Relaxed structures from a DFT study of Mn on Pt's site in Pt (Fm-3m)

They can include metastable forms and reference structures, such as a clean host or a free molecule. Learned potentials proposed many of the starting structures, and made any amorphous part.

A periodic cell (MnPt107, net moment 4.3 μB), relaxed in PBEsol:
108
Lattice="0 0 11.7532 11.7532 0 0 0 11.7532 0" pbc="T T T"
Pt 0.004 0 0
Pt 3.914 0 0
Mn 7.836 0 0
Pt 5.901 1.934 0
Pt 9.77 1.934 0
Pt 1.959 1.962 0
Pt 0.005 3.922 0
Pt 3.913 3.922 0
Pt 7.836 3.922 0
Pt 1.959 5.877 0
Pt 5.873 5.877 0
Pt 9.798 5.877 0
Pt 0.005 7.831 0
Pt 3.913 7.831 0
Pt 7.836 7.831 0
Pt 1.959 9.791 0
Pt 5.901 9.819 0
Pt 9.77 9.819 0
Pt 5.901 0 1.934
Pt 9.77 0 1.934
Pt 7.836 1.934 1.934
Pt 7.836 9.819 1.934
Pt 1.959 0 1.962
Pt 3.928 1.952 1.952
Pt 11.743 1.952 1.952
Pt 1.959 3.915 1.961
Pt 5.884 3.908 1.952
Pt 9.787 3.908 1.952
Pt 3.921 5.877 1.961
Pt 7.836 5.877 1.962
Pt 11.75 5.877 1.961
Pt 1.959 7.838 1.961
Pt 5.884 7.845 1.952
Pt 9.787 7.845 1.952
Pt 3.928 9.802 1.952
Pt 11.743 9.802 1.952
Pt 0.005 0 3.922
Pt 3.913 0 3.922
Pt 7.836 0 3.922
Pt 1.959 1.961 3.915
Pt 5.884 1.952 3.908
Pt 9.787 1.952 3.908
Pt 3.923 3.913 3.913
Pt 7.836 3.922 3.922
Pt 11.748 3.913 3.913
Pt 1.959 5.877 3.917
Pt 5.875 5.877 3.915
Pt 9.796 5.877 3.915
Pt 3.923 7.84 3.913
Pt 7.836 7.831 3.922
Pt 11.748 7.84 3.913
Pt 1.959 9.792 3.915
Pt 5.884 9.802 3.908
Pt 9.787 9.802 3.908
Pt 1.959 0 5.877
Pt 5.873 0 5.877
Pt 9.798 0 5.877
Pt 3.921 1.961 5.877
Pt 7.836 1.962 5.877
Pt 11.75 1.961 5.877
Pt 1.959 3.917 5.877
Pt 5.875 3.915 5.877
Pt 9.796 3.915 5.877
Pt -0.001 5.877 5.877
Pt 3.918 5.877 5.877
Pt 7.836 5.877 5.877
Pt 1.959 7.836 5.877
Pt 5.875 7.838 5.877
Pt 9.796 7.838 5.877
Pt 3.921 9.792 5.877
Pt 7.836 9.791 5.877
Pt 11.75 9.792 5.877
Pt 0.005 0 7.831
Pt 3.913 0 7.831
Pt 7.836 0 7.831
Pt 1.959 1.961 7.838
Pt 5.884 1.952 7.845
Pt 9.787 1.952 7.845
Pt 3.923 3.913 7.84
Pt 7.836 3.922 7.831
Pt 11.748 3.913 7.84
Pt 1.959 5.877 7.836
Pt 5.875 5.877 7.838
Pt 9.796 5.877 7.838
Pt 3.923 7.84 7.84
Pt 7.836 7.831 7.831
Pt 11.748 7.84 7.84
Pt 1.959 9.792 7.838
Pt 5.884 9.802 7.845
Pt 9.787 9.802 7.845
Pt 1.959 0 9.791
Pt 5.901 0 9.819
Pt 9.77 0 9.819
Pt 7.836 1.934 9.819
Pt 3.928 1.952 9.802
Pt 11.743 1.952 9.802
Pt 1.959 3.915 9.792
Pt 5.884 3.908 9.802
Pt 9.787 3.908 9.802
Pt 3.921 5.877 9.792
Pt 7.836 5.877 9.791
Pt 11.75 5.877 9.792
Pt 1.959 7.838 9.792
Pt 5.884 7.845 9.802
Pt 9.787 7.845 9.802
Pt 3.928 9.802 9.802
Pt 7.836 9.819 9.819
Pt 11.743 9.802 9.802

A periodic cell (MnPt107, net moment 31.2 μB), relaxed in r2SCAN:
108
Lattice="0 0 11.821 11.821 0 0 0 11.821 0" pbc="T T T"
Pt 0.006 0 0
Pt 3.934 0 0
Mn 7.881 0 0
Pt 5.932 1.949 0
Pt 9.83 1.949 0
Pt 1.97 1.975 0
Pt 7.881 3.946 0
Pt 0.012 3.952 0
Pt 3.928 3.952 0
Pt 1.97 5.91 0
Pt 5.906 5.91 0
Pt 9.856 5.91 0
Pt 0.012 7.869 0
Pt 3.928 7.869 0
Pt 7.881 7.875 0
Pt 1.97 9.846 0
Pt 5.932 9.872 0
Pt 9.83 9.872 0
Pt 5.932 0 1.949
Pt 9.83 0 1.949
Pt 7.881 1.949 1.949
Pt 7.881 9.872 1.949
Pt 1.97 0 1.975
Pt 3.951 1.962 1.962
Pt 11.81 1.962 1.962
Pt 1.97 3.937 1.975
Pt 5.919 3.93 1.962
Pt 9.842 3.93 1.962
Pt 3.943 5.91 1.975
Pt 7.881 5.91 1.975
Pt 11.818 5.91 1.975
Pt 1.97 7.884 1.975
Pt 5.919 7.891 1.962
Pt 9.842 7.891 1.962
Pt 3.951 9.859 1.962
Pt 11.81 9.859 1.962
Pt 7.881 0 3.946
Pt 1.97 1.975 3.937
Pt 5.919 1.962 3.93
Pt 9.842 1.962 3.93
Pt 3.947 3.934 3.934
Pt 11.814 3.934 3.934
Pt 1.97 5.91 3.941
Pt 5.906 5.91 3.937
Pt 9.856 5.91 3.937
Pt 3.947 7.887 3.934
Pt 11.814 7.887 3.934
Pt 1.97 9.846 3.937
Pt 5.919 9.859 3.93
Pt 9.842 9.859 3.93
Pt 0.012 0 3.952
Pt 3.928 0 3.952
Pt 7.881 3.952 3.952
Pt 7.881 7.869 3.952
Pt 1.97 0 5.91
Pt 5.906 0 5.91
Pt 9.856 0 5.91
Pt 3.943 1.975 5.91
Pt 7.881 1.975 5.91
Pt 11.818 1.975 5.91
Pt 1.97 3.941 5.91
Pt 5.906 3.937 5.91
Pt 9.856 3.937 5.91
Pt 0 5.91 5.91
Pt 3.94 5.91 5.91
Pt 7.881 5.91 5.91
Pt 1.97 7.88 5.91
Pt 5.906 7.884 5.91
Pt 9.856 7.884 5.91
Pt 3.943 9.846 5.91
Pt 7.881 9.846 5.91
Pt 11.818 9.846 5.91
Pt 0.012 0 7.869
Pt 3.928 0 7.869
Pt 7.881 0 7.875
Pt 1.97 1.975 7.884
Pt 5.919 1.962 7.891
Pt 9.842 1.962 7.891
Pt 3.947 3.934 7.887
Pt 11.814 3.934 7.887
Pt 7.881 3.952 7.869
Pt 1.97 5.91 7.88
Pt 5.906 5.91 7.884
Pt 9.856 5.91 7.884
Pt 3.947 7.887 7.887
Pt 7.881 7.869 7.869
Pt 11.814 7.887 7.887
Pt 1.97 9.846 7.884
Pt 5.919 9.859 7.891
Pt 9.842 9.859 7.891
Pt 1.97 0 9.846
Pt 1.97 3.937 9.846
Pt 3.943 5.91 9.846
Pt 7.881 5.91 9.846
Pt 11.818 5.91 9.846
Pt 1.97 7.884 9.846
Pt 5.932 0 9.872
Pt 9.83 0 9.872
Pt 7.881 1.949 9.872
Pt 3.951 1.962 9.859
Pt 11.81 1.962 9.859
Pt 5.919 3.93 9.859
Pt 9.842 3.93 9.859
Pt 5.919 7.891 9.859
Pt 9.842 7.891 9.859
Pt 3.951 9.859 9.859
Pt 7.881 9.872 9.872
Pt 11.81 9.859 9.859

A periodic cell (MnPt107, net moment 5 μB), relaxed in RPBE:
108
Lattice="0 0 11.9768 11.9768 0 0 0 11.9768 0" pbc="T T T"
Pt 0.005 0 0
Pt 3.988 0 0
Mn 7.985 0 0
Pt 1.996 2 0
Pt 6.012 1.973 0
Pt 9.957 1.973 0
Pt 0.008 4 0
Pt 3.985 4 0
Pt 7.985 3.997 0
Pt 1.996 5.988 0
Pt 5.984 5.988 0
Pt 9.985 5.988 0
Pt 0.008 7.977 0
Pt 3.985 7.977 0
Pt 7.985 7.98 0
Pt 1.996 9.977 0
Pt 6.012 10.004 0
Pt 9.957 10.004 0
Pt 1.996 0 2
Pt 6.012 0 1.973
Pt 9.957 0 1.973
Pt 4.003 1.988 1.988
Pt 7.985 1.973 1.973
Pt 11.966 1.988 1.988
Pt 1.996 3.989 1.999
Pt 5.996 3.982 1.988
Pt 9.973 3.982 1.988
Pt 3.995 5.988 1.999
Pt 7.985 5.988 2
Pt 11.974 5.988 1.999
Pt 1.996 7.988 1.999
Pt 5.996 7.995 1.988
Pt 9.973 7.995 1.988
Pt 4.003 9.989 1.988
Pt 7.985 10.004 1.973
Pt 11.966 9.989 1.988
Pt 0.008 0 4
Pt 3.985 0 4
Pt 7.985 0 3.997
Pt 1.996 1.999 3.989
Pt 5.996 1.988 3.982
Pt 9.973 1.988 3.982
Pt 3.998 3.986 3.986
Pt 7.985 4 4
Pt 11.971 3.986 3.986
Pt 1.996 5.988 3.992
Pt 5.985 5.988 3.989
Pt 9.984 5.988 3.989
Pt 3.998 7.99 3.986
Pt 7.985 7.977 4
Pt 11.971 7.99 3.986
Pt 1.996 9.978 3.989
Pt 5.996 9.989 3.982
Pt 9.973 9.989 3.982
Pt 1.996 0 5.988
Pt 5.984 0 5.988
Pt 9.985 0 5.988
Pt 3.995 1.999 5.988
Pt 7.985 2 5.988
Pt 11.974 1.999 5.988
Pt 1.996 3.992 5.988
Pt 5.985 3.989 5.988
Pt 9.984 3.989 5.988
Pt 0 5.988 5.988
Pt 3.993 5.988 5.988
Pt 7.985 5.988 5.988
Pt 1.996 7.985 5.988
Pt 5.985 7.988 5.988
Pt 9.984 7.988 5.988
Pt 3.995 9.978 5.988
Pt 7.985 9.977 5.988
Pt 11.974 9.978 5.988
Pt 0.008 0 7.977
Pt 3.985 0 7.977
Pt 7.985 0 7.98
Pt 1.996 1.999 7.988
Pt 5.996 1.988 7.995
Pt 9.973 1.988 7.995
Pt 3.998 3.986 7.99
Pt 7.985 4 7.977
Pt 11.971 3.986 7.99
Pt 1.996 5.988 7.985
Pt 5.985 5.988 7.988
Pt 9.984 5.988 7.988
Pt 3.998 7.99 7.99
Pt 7.985 7.977 7.977
Pt 11.971 7.99 7.99
Pt 1.996 9.978 7.988
Pt 5.996 9.989 7.995
Pt 9.973 9.989 7.995
Pt 1.996 0 9.977
Pt 6.012 0 10.004
Pt 9.957 0 10.004
Pt 4.003 1.988 9.989
Pt 7.985 1.973 10.004
Pt 11.966 1.988 9.989
Pt 1.996 3.989 9.978
Pt 5.996 3.982 9.989
Pt 9.973 3.982 9.989
Pt 3.995 5.988 9.978
Pt 7.985 5.988 9.977
Pt 11.974 5.988 9.978
Pt 1.996 7.988 9.978
Pt 5.996 7.995 9.989
Pt 9.973 7.995 9.989
Pt 4.003 9.989 9.989
Pt 7.985 10.004 10.004
Pt 11.966 9.989 9.989
